Relaxed surfaces of BiAl3Sb4In2 (R3m)

Miller indices refer to the conventional cell with roughly a = 4.4 Å, c = 54.4 Å. A slab's termination, or an adsorbate's site, needn't be the most stable one. Unless it was free, the lattice is the bulk crystal's, which may come from another functional.

A (11-20) slab (15 Al, 5 Bi, 10 In and 20 Sb atoms), relaxed in r2SCAN+rVV10:
50
Lattice="7.7468 0 0 2.5823 18.3688 0 0 0 23.4052" pbc="T T F"
Sb 7.456 7.365 6.759
Sb 5.018 11.359 6.861
Bi 2.743 18.27 6.938
Sb 7.921 14.747 7.111
Sb 2.604 3.559 7.157
In 7.378 10.049 7.578
In 2.056 6.238 7.722
Al 8.136 17.263 7.849
Al 8.065 2.441 7.88
Al 5.62 13.712 7.875
In 6.5 6.515 9.304
In 3.969 10.383 9.305
Sb 3.876 7.548 9.391
Sb 9.065 11.303 9.417
Al 9.011 13.99 9.439
Al 3.805 17.523 9.385
Bi 3.805 0.119 9.499
Al 3.779 2.88 9.462
Sb 6.37 3.669 9.511
Sb 3.855 14.84 9.521
Bi 0.009 0.071 11.703
Al 7.713 2.845 11.703
Sb 2.543 3.702 11.703
In 2.601 6.565 11.703
Sb 7.687 7.477 11.703
In 7.773 10.292 11.703
Sb 5.155 11.313 11.703
Al 5.199 14.001 11.703
Sb 7.783 14.833 11.703
Al 7.734 17.521 11.703
Bi 3.805 0.119 13.906
Al 3.779 2.88 13.943
Sb 6.37 3.669 13.894
Sb 3.855 14.84 13.885
Sb 3.876 7.548 14.014
Sb 9.065 11.303 13.988
Al 9.011 13.99 13.966
Al 3.805 17.523 14.02
In 6.5 6.515 14.101
In 3.969 10.383 14.101
Al 8.065 2.441 15.526
Al 5.62 13.712 15.531
Al 8.136 17.263 15.556
In 2.056 6.238 15.683
In 7.378 10.049 15.827
Sb 2.604 3.559 16.248
Sb 7.921 14.747 16.295
Sb 5.018 11.359 16.545
Bi 2.743 18.27 16.467
Sb 7.456 7.365 16.646

A (11-23) slab (15 Al, 5 Bi, 10 In and 20 Sb atoms), relaxed in r2SCAN+rVV10 with the first 20 atoms held:
50
Lattice="7.7468 0 0 -1.2911 18.5044 0 0 0 25.435" pbc="T T F"
Al 3.873 17.057 10.661
Bi 6.456 17.972 10.772
Al 0 2.191 11.104
Sb 2.582 3.005 11.203
In 2.582 5.819 11.545
Sb 0 6.842 11.67
In 0 9.625 12.009
Sb 5.165 10.652 12.134
Al 5.165 13.305 12.457
Sb 0 14.137 12.558
Al 0 16.787 12.881
Bi 2.582 17.702 12.992
Al 3.873 1.92 13.323
Sb 6.456 2.734 13.423
In 6.456 5.548 13.765
Sb 3.873 6.572 13.89
In 3.873 9.355 14.229
Sb 1.291 10.382 14.354
Al 1.291 13.034 14.677
Sb 3.873 13.866 14.778
Sb 5.258 11.004 7.449
Sb 1.111 7.134 7.485
Sb 0.228 14.545 7.98
In -0.088 9.647 8.056
Bi 2.841 18.085 8.29
Al 5.733 13.321 8.66
Sb 6.634 3.134 8.836
Al 0.467 16.962 8.991
In 6.647 5.977 9.156
Sb 3.608 7.054 9.182
Al 4.328 2.028 9.46
In 3.997 9.813 9.7
Sb 1.441 10.947 9.98
Al 1.303 13.59 10.239
Sb 3.909 14.379 10.351
Al 3.793 16.515 15.185
Bi 6.379 17.464 15.193
Al 7.62 1.689 15.587
Sb 2.465 2.452 15.57
In 2.742 5.26 16.139
In -0.406 8.967 16.058
Al 5.602 12.459 16.22
Sb -0.006 6.193 16.35
Al 0.348 16.003 16.682
Sb 4.897 9.999 16.847
Al 4.151 1.007 17.04
Sb 0.159 13.408 17.086
In 5.381 4.757 17.261
Bi 2.703 16.893 17.706
Sb 6.356 2.176 17.898

A (1 0 -1 22) slab (30 Al, 10 Bi, 20 In and 40 Sb atoms), relaxed in r2SCAN+rVV10 with the first 24 atoms held:
100
Lattice="8.9452 0 0 0 33.8268 0 0 0 23.6922" pbc="T T F"
Sb 0 3.087 10.152
Sb 4.473 3.087 10.152
In 0 29.933 11.437
In 4.473 29.933 11.437
In 2.236 3.61 11.722
In 6.709 3.61 11.722
Al 0 23.612 11.701
Al 4.473 23.612 11.701
Sb 2.236 25.141 11.714
Sb 6.709 25.141 11.714
Bi 2.236 18.87 11.901
Bi 6.709 18.87 11.901
Al 0 17.285 11.974
Al 4.473 17.285 11.974
Sb 0 32.662 11.973
Sb 4.473 32.662 11.973
Al 0 11.043 12.115
Al 4.473 11.043 12.115
Sb 2.236 12.583 12.113
Sb 6.709 12.583 12.113
Sb 2.236 6.34 12.256
Sb 6.709 6.34 12.256
In 2.236 33.186 13.54
In 6.709 33.186 13.54
Sb 2.237 18.927 7.292
Sb 6.707 18.961 7.323
Bi 2.245 12.586 7.397
Bi 6.699 12.587 7.395
Sb 0.039 26.385 7.429
Sb 4.449 26.4 7.452
Sb 2.283 0.029 7.73
Sb 6.693 0.066 7.729
Sb 6.705 6.4 7.717
In 5.297 23.8 7.736
In 8.131 23.786 7.734
Sb 2.238 6.414 7.77
Al 4.478 17.729 8.104
Al 8.939 17.733 8.102
In 1.484 31.24 8.14
In 7.586 31.291 8.056
Al -0.001 11.322 8.279
Al 4.472 11.307 8.304
Al 4.478 5.199 8.591
Al 8.938 5.201 8.563
In 2.233 26.421 9.166
In 6.729 26.597 9.182
In 4.487 0.18 9.44
In 0.017 0.3 9.424
Al 2.242 20.364 9.554
Al 6.697 20.388 9.609
Sb 4.454 21.892 9.641
Sb 0.013 21.876 9.652
Al 2.234 13.991 9.789
Al 6.712 13.988 9.789
Bi 4.474 15.593 9.795
Bi 8.944 15.596 9.784
Sb 2.262 29.227 9.901
Sb 6.684 29.347 9.867
Al 6.721 7.795 10
Al 2.223 7.867 10.008
Sb 8.928 9.357 10.039
Sb 4.487 9.332 10.069
Sb 4.481 28.258 13.753
Sb 8.943 28.262 13.76
In 8.912 6.714 13.897
In 4.513 6.886 13.908
Al 6.712 26.744 13.882
Al 2.238 26.76 13.869
Bi 8.942 22.048 14.005
Bi 4.479 22.055 14.004
Sb 6.696 2.097 14.099
Sb 0.001 15.803 14.113
Sb 2.226 2.237 14.232
Sb 4.472 15.643 14.212
Al 6.707 20.449 14.178
Al 2.242 20.463 14.172
Sb 0.01 9.505 14.315
Al 2.147 14.226 14.299
Al 6.798 14.227 14.294
Sb 4.469 9.733 14.492
In 8.842 3.416 15.23
In 4.549 3.451 15.195
Al 4.481 30.465 15.19
Al 8.944 30.474 15.187
In 2.115 10.886 15.466
In 6.836 10.872 15.46
Al 0.001 24.223 15.626
Al 4.476 24.231 15.624
Al 4.474 17.82 15.729
Al 0 17.894 15.734
Sb 2.242 31.699 15.967
Sb 6.711 31.706 15.975
Bi 2.237 25.596 16.386
Bi 6.714 25.591 16.403
Sb 5.252 5.801 16.478
Sb 8.142 5.775 16.502
Sb 2.255 19.092 16.486
Sb 6.693 19.088 16.498
Sb 7.483 13.217 16.744
Sb 1.458 13.225 16.752

A (01-12) slab (18 Al, 6 Bi, 12 In and 24 Sb atoms), relaxed in r2SCAN+rVV10 with the first 20 atoms held:
60
Lattice="8.9452 0 0 0 18.5494 0 0 0 24.5602" pbc="T T F"
Bi 2.236 18.018 11.066
Bi 6.709 18.018 11.066
Al 2.236 2.185 11.448
Al 6.709 2.185 11.448
Sb 0 10.806 11.356
Sb 4.473 10.806 11.356
Al 0 13.452 11.728
Al 4.473 13.452 11.728
Sb 2.236 6.826 12.1
Sb 6.709 6.826 12.1
In 2.236 9.602 12.49
In 6.709 9.602 12.49
Sb 0 2.818 12.84
Sb 4.473 2.818 12.84
Sb 2.236 14.102 13.123
Sb 6.709 14.102 13.123
In 0 5.625 13.235
In 4.473 5.625 13.235
Al 2.236 16.746 13.494
Al 6.709 16.746 13.494
Bi 5.157 18.476 7.07
Bi 8.259 18.476 7.07
Sb 6.708 11.227 7.23
Sb 2.236 11.268 7.198
Sb 0.024 7.344 7.824
Sb 4.451 7.344 7.824
Al 4.609 2.257 8.339
Al 8.808 2.258 8.339
In 0.023 10.096 8.532
In 4.449 10.095 8.531
Al 2.236 13.438 8.523
Al 6.709 13.42 8.519
Sb 2.236 3.39 9.029
Sb 6.708 3.657 9.196
In 2.237 6.435 9.247
In 6.711 6.618 9.253
Sb 4.476 14.693 9.334
Sb 8.941 14.694 9.334
Al 4.516 17.403 9.571
Al 8.902 17.404 9.571
Bi 4.5 17.538 14.87
Bi 8.918 17.539 14.869
Al 0.022 1.713 15.293
Al 4.448 1.712 15.293
Sb 2.235 10.368 15.275
Sb 6.703 10.438 15.268
Al 6.708 13.17 15.641
Al 2.237 13.076 15.659
In 4.494 8.976 15.933
In 8.916 8.978 15.927
Sb 4.483 6.215 16.105
Sb 8.938 6.217 16.105
In 6.712 4.637 16.575
In 2.237 4.667 16.586
Al 0.937 15.672 16.565
Al 3.53 15.673 16.566
Sb 6.708 1.94 16.793
Sb 2.235 1.97 16.836
Sb 4.507 13.362 17.159
Sb 8.911 13.358 17.158
